Relaxed surfaces of Ba8IrO2 (C2/m)

Miller indices refer to the conventional cell with roughly a = 14.7 Å, b = 10.3 Å, c = 7.4 Å, beta = 91.9°. A slab's termination, or an adsorbate's site, needn't be the most stable one. Unless it was free, the lattice is the bulk crystal's, which may come from another functional.

A (110) slab (16 Ba, 2 Ir and 4 O atoms, net moment 0.2 μB), relaxed in r2SCAN+rVV10:
22
Lattice="7.2853 0 0 0.1019 8.7715 0 0 0 30.1043" pbc="T T F"
Ba 5.338 4.626 7.936
Ba 5.741 8.646 8.431
O 4.686 6.504 9.161
Ba 2.161 6.752 9.588
Ba 1.702 2.308 10.217
Ir 7.384 8.692 10.894
Ba 5.692 6.377 11.602
Ba 5.197 1.929 12.212
O 2.673 2.226 12.559
Ba 1.662 0.07 13.406
Ba 2.078 4.152 13.871
Ba 5.411 7.43 16.234
Ba 5.725 2.741 16.698
O 4.714 0.585 17.545
Ba 2.19 0.882 17.893
Ba 1.797 5.206 18.502
Ir 0.105 2.89 19.211
Ba 5.685 0.503 19.888
Ba 5.329 4.83 20.516
O 2.803 5.078 20.944
Ba 1.748 2.937 21.673
Ba 2.151 6.957 22.168

A (110) slab with Ba6Ir beyond the crystal's formula (30 Ba, 4 Ir and 6 O atoms, net moment 3 μB), relaxed in r2SCAN+rVV10:
40
Lattice="8.7721 0 0 -0.1693 14.5697 0 0 0 30.1043" pbc="T T F"
Ba 4.771 9.401 7.847
Ba 0.567 1.566 8.33
Ba 0.038 9.046 8.363
O 6.64 10.066 9.077
Ba 6.87 12.594 9.402
Ba 7.001 5.418 9.516
Ba 2.495 5.596 10.186
Ba 2.434 12.96 10.243
Ir 0.12 0.112 10.728
Ir 0.045 7.319 10.764
Ba 6.484 9.045 11.503
Ba 6.465 1.58 11.63
Ba 2.033 9.436 12.192
Ba 1.947 2.156 12.325
O 2.318 4.684 12.515
O 2.249 11.966 12.529
Ba 0.156 5.688 13.348
Ba 0.03 12.885 13.309
Ba 4.247 5.242 13.866
Ba 4.125 12.573 13.93
Ba 7.29 1.928 16.174
Ba 7.168 9.258 16.239
Ba 2.613 1.615 16.795
Ba 2.487 8.813 16.756
O 0.394 2.534 17.576
O 0.325 9.817 17.59
Ba 0.696 12.345 17.78
Ba 0.61 5.065 17.913
Ba 4.95 12.92 18.474
Ba 4.931 5.456 18.601
Ir 2.598 7.181 19.34
Ir 2.523 14.389 19.377
Ba 0.209 1.54 19.861
Ba 0.148 8.904 19.919
Ba 4.413 9.082 20.588
Ba 4.545 1.906 20.702
O 4.774 4.434 21.028
Ba 2.605 5.455 21.741
Ba 2.076 12.934 21.775
Ba 6.644 5.1 22.258

A (110) slab with Ba12O2 beyond the crystal's formula (28 Ba, 2 Ir and 6 O atoms, net moment 4.4 μB), relaxed in r2SCAN+rVV10:
36
Lattice="8.7721 0 0 -0.1693 14.5697 0 0 0 30.1043" pbc="T T F"
Ba 3.916 9.284 8.17
Ba 7.98 9.066 8.479
O 5.832 10.092 9.274
Ba 5.986 12.49 9.597
Ba 6.296 5.341 9.678
Ba 1.585 13.044 10.106
Ba 1.722 5.624 10.22
Ir 8.11 7.3 10.878
Ba 5.823 9.031 11.769
Ba 1.298 9.556 12.152
Ba 5.834 1.629 12.258
Ba 1.432 2.222 12.287
O 1.482 12.252 12.351
O 1.696 4.61 12.563
Ba 8.317 5.648 13.494
Ba 3.714 5.386 13.726
Ba 3.509 12.639 13.704
Ba 8.222 12.811 13.654
Ba 7.786 1.83 16.379
Ba 7.821 9.147 16.4
Ba 3.108 8.974 16.45
Ba 3.183 1.568 16.61
O 1.031 2.605 17.542
Ba 1.295 4.994 17.818
Ba 5.666 5.587 17.846
O 1.076 9.534 17.754
Ba 1.26 12.23 17.952
Ba 5.507 12.754 18.335
Ir 3.22 14.485 19.227
Ba 1.005 1.591 19.884
Ba 0.973 8.741 19.998
Ba 5.204 1.874 20.426
Ba 5.345 9.296 20.508
O 5.498 11.693 20.83
Ba 3.351 12.72 21.626
Ba 7.415 12.501 21.934

A (110) slab with Ba2 beyond the crystal's formula (34 Ba, 4 Ir and 8 O atoms, net moment 3.1 μB), relaxed in r2SCAN+rVV10:
46
Lattice="8.7721 0 0 -0.1693 14.5697 0 0 0 35.7795" pbc="T T F"
Ba 4.22 12.897 8.412
Ba 2.031 1.861 10.691
Ba 1.852 9.549 10.699
Ba 5.792 9.115 11.244
Ba 6.023 1.66 11.252
O 3.843 2.697 11.935
O 3.627 9.987 12.156
Ba 4.086 5.232 12.275
Ba 3.934 12.533 12.599
Ba 8.376 5.682 13.016
Ba 8.213 12.937 13.002
Ir 5.956 7.284 13.635
Ir 6.057 0.105 13.794
Ba 3.704 1.773 14.389
Ba 3.553 8.896 14.446
Ba 8.049 2.166 15.028
Ba 7.855 9.45 15.045
O 8.291 4.703 15.356
O 8.175 11.963 15.359
Ba 6.094 5.653 16.162
Ba 6.023 12.979 16.254
Ba 1.414 5.284 16.712
Ba 1.281 12.581 16.724
Ba 4.51 2.058 19.055
Ba 4.377 9.355 19.067
Ba 8.54 1.66 19.525
Ba 8.469 8.986 19.617
O 6.388 2.676 20.421
O 6.272 9.936 20.424
Ba 6.708 5.189 20.735
Ba 6.514 12.473 20.752
Ba 2.238 5.743 21.333
Ba 2.087 12.866 21.391
Ir 8.506 14.533 21.985
Ir 8.607 7.355 22.145
Ba 6.35 1.702 22.777
Ba 6.187 8.957 22.763
Ba 1.857 2.106 23.181
Ba 1.705 9.407 23.505
O 2.163 4.652 23.623
O 1.947 11.942 23.845
Ba -0.001 5.524 24.535
Ba 8.54 12.979 24.528
Ba 3.939 5.09 25.081
Ba 3.76 12.778 25.088
Ba 1.571 1.742 27.367

A (110) slab with Ba14O4 beyond the crystal's formula (30 Ba, 2 Ir and 8 O atoms, net moment 5.1 μB), relaxed in r2SCAN+rVV10:
40
Lattice="7.2853 0 0 0.2038 17.5431 0 0 0 30.1043" pbc="T T F"
Ba 5.237 4.23 8.143
Ba 5.542 13.354 8.051
Ba 5.733 8.422 8.237
O 4.699 6.318 9.058
Ba 2.406 15.647 9.412
Ba 2.168 6.618 9.514
O 4.505 14.615 9.686
Ba 1.811 11.048 9.897
Ba 1.572 2.413 10.474
Ir 0.102 8.653 10.683
Ba 5.7 6.344 11.511
Ba 5.751 15.228 11.685
Ba 5.297 10.65 11.979
O 2.773 11.078 12.198
Ba 4.964 2.045 12.475
O 2.45 2.227 12.765
Ba 1.806 8.9 13.157
Ba 2.155 12.899 13.658
Ba 1.745 0.063 13.778
Ba 1.94 4.254 14.072
Ba 5.549 7.329 16.032
Ba 5.744 11.519 16.326
Ba 5.538 16.226 16.446
Ba 5.684 2.683 16.947
O 5.039 9.355 17.339
Ba 2.525 9.537 17.629
O 4.716 0.505 17.906
Ba 2.192 0.933 18.125
Ba 1.942 13.897 18.42
Ba 1.789 5.238 18.593
Ir 0.102 2.93 19.421
Ba 5.917 9.17 19.63
Ba 5.678 0.535 20.207
O 3.188 14.511 20.418
Ba 5.321 4.964 20.59
Ba 5.287 13.479 20.693
O 2.79 5.265 21.046
Ba 1.757 3.16 21.867
Ba 2.252 7.352 21.961
Ba 2.151 15.772 22.054

A (110) slab with Ba16O4 beyond the crystal's formula (24 Ba, 1 Ir and 6 O atoms, net moment 2.3 μB), relaxed in r2SCAN+rVV10:
31
Lattice="7.2853 0 0 0.1019 8.7715 0 0 0 38.4132" pbc="T T F"
Ba 5.438 4.264 8.139
Ba 5.516 8.341 8.19
O 4.735 6.299 9.205
Ba 2.235 6.337 9.622
Ba 1.697 2.016 10.122
Ba 5.55 6.2 11.697
Ba 4.961 1.819 12.236
O 2.411 1.93 12.487
Ba 1.798 8.608 13.575
Ba 1.916 3.95 13.79
Ba 5.387 7.382 16.279
Ba 5.685 2.635 16.732
O 4.697 0.486 17.67
Ba 2.181 0.874 17.861
Ba 1.757 5.174 18.441
Ir 0.102 2.811 19.207
Ba 5.732 0.448 19.972
Ba 5.308 4.748 20.552
O 2.793 5.136 20.743
Ba 1.804 2.987 21.682
Ba 2.204 7.012 22.134
Ba 5.573 1.672 24.623
Ba 5.793 5.786 24.839
O 5.079 3.692 25.926
Ba 2.528 3.803 26.178
Ba 2.041 8.193 26.716
Ba 5.792 3.606 28.291
Ba 5.356 8.057 28.791
O 2.856 8.095 29.208
Ba 2.075 6.052 30.223
Ba 2.051 1.358 30.274

A (110) slab with Ba14O2 beyond the crystal's formula (30 Ba, 2 Ir and 6 O atoms, net moment 6.7 μB), relaxed in r2SCAN+rVV10:
38
Lattice="8.7721 0 0 -0.1693 14.5697 0 0 0 30.1043" pbc="T T F"
Ba 4.41 2.098 8.029
Ba 3.78 9.264 8.162
Ba 8.477 1.775 8.399
O 6.341 2.857 9.128
Ba 6.444 5.294 9.488
Ba 6.797 12.515 9.533
Ba 2.06 5.657 10.151
Ba 2.228 13.036 10.297
Ir 8.617 0.03 10.794
Ba 6.292 1.742 11.596
Ba 5.98 8.883 11.876
Ba 1.765 2.259 12.168
Ba 1.601 9.572 12.204
O 1.928 4.903 12.45
O 2.008 11.954 12.619
Ba -0.148 13.012 13.427
Ba 8.622 5.528 13.624
Ba 3.951 5.339 13.764
Ba 4.031 12.51 13.85
Ba 7.548 1.876 16.34
Ba 7.3 9.276 16.254
Ba 2.877 1.688 16.48
Ba 2.706 8.773 16.678
O 0.55 9.832 17.485
O 0.799 2.313 17.655
Ba 0.962 4.957 17.936
Ba 0.957 12.213 17.9
Ba 5.35 12.903 18.228
Ba 5.207 5.474 18.509
Ir 2.882 7.186 19.31
Ba 0.33 8.749 19.808
Ba 0.667 1.558 19.953
Ba 5.055 1.922 20.616
Ba 4.533 9.27 20.571
O 5.158 4.359 20.976
Ba 3.022 5.441 21.705
Ba 7.55 12.521 21.942
Ba 7.09 5.118 22.076

A (010) slab (24 Ba, 3 Ir and 6 O atoms, net moment 1.5 μB), relaxed in r2SCAN+rVV10:
33
Lattice="7.2853 0 0 0.2038 14.2546 0 0 0 29.9177" pbc="T T F"
Ba 1.686 1.489 7.817
Ba 5.804 12.765 7.817
O 2.661 2.866 9.641
O 4.828 11.388 9.641
Ir 0 0 9.771
Ba 5.199 2.407 9.83
Ba 2.049 5.162 9.841
Ba 5.44 9.092 9.841
Ba 2.29 11.847 9.83
Ba 1.675 1.541 11.703
Ba 5.815 12.714 11.703
Ba 5.707 5.591 13.025
Ba 1.782 8.663 13.025
Ba 5.297 1.968 14.959
O 4.721 4.294 14.959
Ba 2.196 4.744 14.959
Ir 0.102 7.127 14.959
Ba 5.293 9.51 14.959
O 2.769 9.961 14.959
Ba 2.192 12.287 14.959
Ba 5.707 5.591 16.893
Ba 1.782 8.663 16.893
Ba 1.675 1.541 18.215
Ba 5.815 12.714 18.215
Ir 0 0 20.147
Ba 5.199 2.407 20.087
Ba 2.049 5.162 20.077
Ba 5.44 9.092 20.077
Ba 2.29 11.847 20.087
O 2.661 2.866 20.277
O 4.828 11.388 20.277
Ba 1.686 1.489 22.101
Ba 5.804 12.765 22.101

A (22-1) slab (32 Ba, 4 Ir and 8 O atoms, net moment 1.9 μB), relaxed in r2SCAN+rVV10:
44
Lattice="8.7721 0 0 2.6428 16.7123 0 0 0 33.883" pbc="T T F"
Ba 3.808 7.797 8.037
Ba 8.616 6.555 8.691
O 2.215 6.95 9.442
Ba 2.427 4.954 11.053
Ba 3.901 12.144 11.271
Ba 1.669 8.704 11.454
Ba 6.941 3.735 11.64
Ir 8.479 6.108 11.638
Ba 6.168 8.02 11.941
Ba 8.638 12.442 12.101
O 2 11.183 12.217
O 6.355 7.784 14.465
Ba 8.487 6.449 14.633
Ba 2.255 10.96 14.808
Ba 10.518 15.226 14.898
Ba 1.212 2.087 15.122
Ir 8.64 12.723 15.053
Ba 4.403 6.607 15.249
Ba 6.673 10.198 15.24
Ba 6.218 14.432 15.389
Ba 5.898 2.019 15.832
O 8.131 0.841 15.954
O 6.347 14.051 17.929
Ba 8.58 12.872 18.051
Ba 8.26 0.459 18.494
Ba 7.805 4.693 18.643
Ba 10.075 8.284 18.634
Ir 5.839 2.168 18.83
Ba 4.494 12.805 18.761
Ba 6.603 16.378 18.985
Ba 3.451 3.931 19.075
Ba 5.991 8.442 19.25
O 8.124 7.107 19.418
O 3.706 3.708 21.666
Ba 5.84 2.45 21.782
Ba 8.31 6.872 21.942
Ir 6 8.783 22.245
Ba 7.537 11.156 22.243
Ba 4.037 6.187 22.429
Ba 1.805 2.747 22.612
Ba 3.279 9.937 22.83
O 3.492 7.941 24.441
Ba 5.863 8.337 25.192
Ba 1.899 7.094 25.846

A (021) slab (24 Ba, 3 Ir and 6 O atoms, net moment 1.7 μB), relaxed in r2SCAN+rVV10:
33
Lattice="11.3376 0 0 2.5057 11.1908 0 0 0 29.2456" pbc="T T F"
Ba 8.006 8.462 7.919
Ba 11.873 6.667 9.175
Ba 3.994 0.924 9.42
Ba 8.156 4.325 9.739
O 7.498 10.052 9.718
Ir 9.265 7.124 10.225
Ba 9.749 10.028 10.991
Ba 6.332 8.225 11.428
Ba 11.077 2.166 11.689
O 9.199 3.638 11.867
Ba 3.826 4.903 12.018
Ba 9.935 5.896 12.874
O 4.454 7.19 12.9
Ba 7.347 2.757 13.423
Ba 2.635 8.675 13.362
Ba 3.595 0.837 14.187
Ir 4.611 3.639 14.623
Ba 5.628 6.442 15.059
Ba 1.876 4.522 15.823
Ba 9.094 9.794 15.884
O 4.769 0.089 16.345
Ba 10.626 1.383 16.372
Ba 5.397 2.375 17.228
O 11.361 3.641 17.379
Ba 9.484 5.113 17.557
Ba 5.396 10.244 17.818
Ba 1.979 8.442 18.255
Ir 11.296 0.154 19.021
Ba 1.067 2.953 19.507
O 4.231 8.418 19.528
Ba 5.229 6.355 19.825
Ba 8.687 0.612 20.07
Ba 3.722 10.008 21.326
